Relaxed crystal structures

Hf11N12 (P-1), relaxed in PBEsol:
{"group": "P-1", "cell": {"a": 6.346, "b": 7.081, "c": 7.094, "alpha": 95.64, "beta": 102.9, "gamma": 116.61}, "sites": [["Hf", "1a", 0, 0, 0], ["Hf", "2i", 0.0067, 0.6715, 0.6738], ["Hf", "2i", 0.2511, 0.8354, 0.3198], ["Hf", "2i", 0.2547, 0.1647, 0.675], ["Hf", "2i", 0.2604, 0.5197, 0.9997], ["Hf", "2i", 0.4985, 0.3267, 0.3257], ["N", "2i", 0.1095, 0.7421, 0.9966], ["N", "2i", 0.1237, 0.4156, 0.6658], ["N", "2i", 0.1264, 0.0842, 0.3362], ["N", "2i", 0.3671, 0.2568, 0.0007], ["N", "2i", 0.3693, 0.9126, 0.6534], ["N", "2i", 0.3755, 0.5837, 0.3348]]}
